Relaxed point defects in La2O2Te (I4/mmm)

Each is one defect in a periodic cell, named by the atoms that it adds and removes. Nearby atoms may have rearranged, and its site needn't be the most stable one. Unless it was free, the lattice is the bulk crystal's, which may come from another functional.

Ca in place of one La atom (CaLa23O24Te12, charge -1), loosely relaxed in r2SCAN:
60
Lattice="8.2621 -8.2621 0 10.3276 2.0655 -6.5795 10.3276 2.0655 6.5795" pbc="T T T"
La 16.54 -4.15 -4.47
La 12.373 0.017 -4.471
O 12.401 -6.195 -3.291
O 16.5 -6.194 -3.319
O 10.328 -4.124 -3.281
O 14.457 -4.127 -3.278
O 18.588 -4.108 -3.315
O 22.721 -4.128 -3.278
O 8.256 -2.065 -3.284
O 12.401 -2.065 -3.281
O 16.518 -2.065 -3.285
O 20.657 -2.066 -3.287
O 6.193 -0.005 -3.279
O 10.328 -0.022 -3.312
O 14.456 -0.008 -3.273
O 18.584 -0.009 -3.281
O 12.415 2.064 -3.319
O 16.513 2.063 -3.286
Ca 18.587 -6.195 -2.231
La 10.331 -6.193 -2.109
La 14.5 -6.195 -2.097
La 6.2 -2.059 -2.087
La 14.462 -2.068 -2.081
La 18.589 -2.106 -2.099
La 22.713 -2.069 -2.091
La 10.327 -2.023 -2.103
La 14.413 2.066 -2.096
La 18.586 2.063 -2.11
Te 8.255 -4.133 -0.001
Te 12.383 -4.126 -0.006
Te 16.529 -4.127 0.001
Te 20.643 -4.131 -0.002
Te 24.793 -4.13 0
Te 4.121 -0.01 -0.008
Te 8.267 -0.009 -0.001
Te 12.388 -0.002 -0.005
Te 16.53 0.001 -0.006
Te 20.656 0.005 -0.008
La 10.325 2.064 2.046
La 10.308 -6.219 2.111
La 14.448 -6.202 2.097
La 6.189 -2.07 2.106
La 10.319 -2.077 2.1
La 14.457 -2.067 2.094
La 18.595 -2.056 2.098
La 22.722 -2.06 2.106
La 14.464 2.067 2.096
La 18.608 2.085 2.113
O 16.526 -6.2 3.277
O 14.456 -4.131 3.291
O 18.59 -4.133 3.268
O 12.39 -2.066 3.296
O 16.524 -2.066 3.297
O 10.324 0.003 3.268
O 14.458 0.001 3.291
O 12.387 2.067 3.276
La 16.528 -4.137 4.471
La 12.385 0.007 4.471
Te 14.462 -2.062 6.571
Te 10.323 2.066 6.564

Ca in place of one La atom (CaLa23O24Te12, charge +1), loosely relaxed in r2SCAN:
60
Lattice="8.2621 -8.2621 0 10.3276 2.0655 -6.5795 10.3276 2.0655 6.5795" pbc="T T T"
La 16.359 -3.967 -4.73
La 12.401 -0.008 -4.481
O 12.414 -6.177 -3.255
O 18.125 -4.642 -3.251
O 14.464 -4.138 -3.329
O 20.499 -2.215 -3.283
O 12.401 -2.08 -3.289
O 16.525 -2.072 -3.334
O 10.347 -0.046 -3.287
O 14.475 -0.011 -3.282
O 6.341 0.156 -3.277
O 12.442 2.046 -3.289
O 17.033 -5.726 -3.245
O 18.567 -0.026 -3.248
La 10.305 -6.206 -2.108
La 10.339 -2.075 -2.083
La 14.448 -2.057 -2.09
La 22.673 -2.103 -2.116
La 6.229 -2.014 -2.111
La 14.469 2.051 -2.08
La 18.592 2.088 -2.1
La 14.439 -6.104 -2.046
La 18.497 -2.052 -2.048
Ca 10.572 1.821 -1.939
Te 12.353 -4.155 0.012
Te 20.606 -4.167 -0.044
Te 8.24 -4.139 0.016
Te 16.472 -4.077 0.023
Te 24.797 -4.11 0.016
Te 4.145 0.016 -0.021
Te 8.298 0.041 -0.035
Te 12.43 -0.044 0.021
Te 16.55 0.045 0.013
Te 20.635 -0.029 -0.027
La 10.342 -6.326 2.086
La 14.455 -6.188 2.091
La 10.286 -2.111 2.113
La 14.453 -2.061 2.114
La 18.576 -2.065 2.092
La 22.68 -2.06 2.088
La 6.191 -2.022 2.084
La 10.324 2.061 2.065
La 14.496 2.105 2.113
La 18.714 2.055 2.086
O 12.369 -6.213 3.268
O 16.523 -6.191 3.273
O 14.431 -4.131 3.301
O 18.579 -4.132 3.262
O 12.342 -2.101 3.296
O 20.643 -2.068 3.292
O 16.523 -2.035 3.311
O 6.198 0.008 3.288
O 10.314 -0.018 3.258
O 14.491 0.049 3.285
O 18.602 0.03 3.264
O 12.402 2.073 3.26
La 16.522 -4.127 4.443
La 12.379 0.015 4.449
Te 14.4 -2.001 6.52
Te 10.331 2.057 6.555
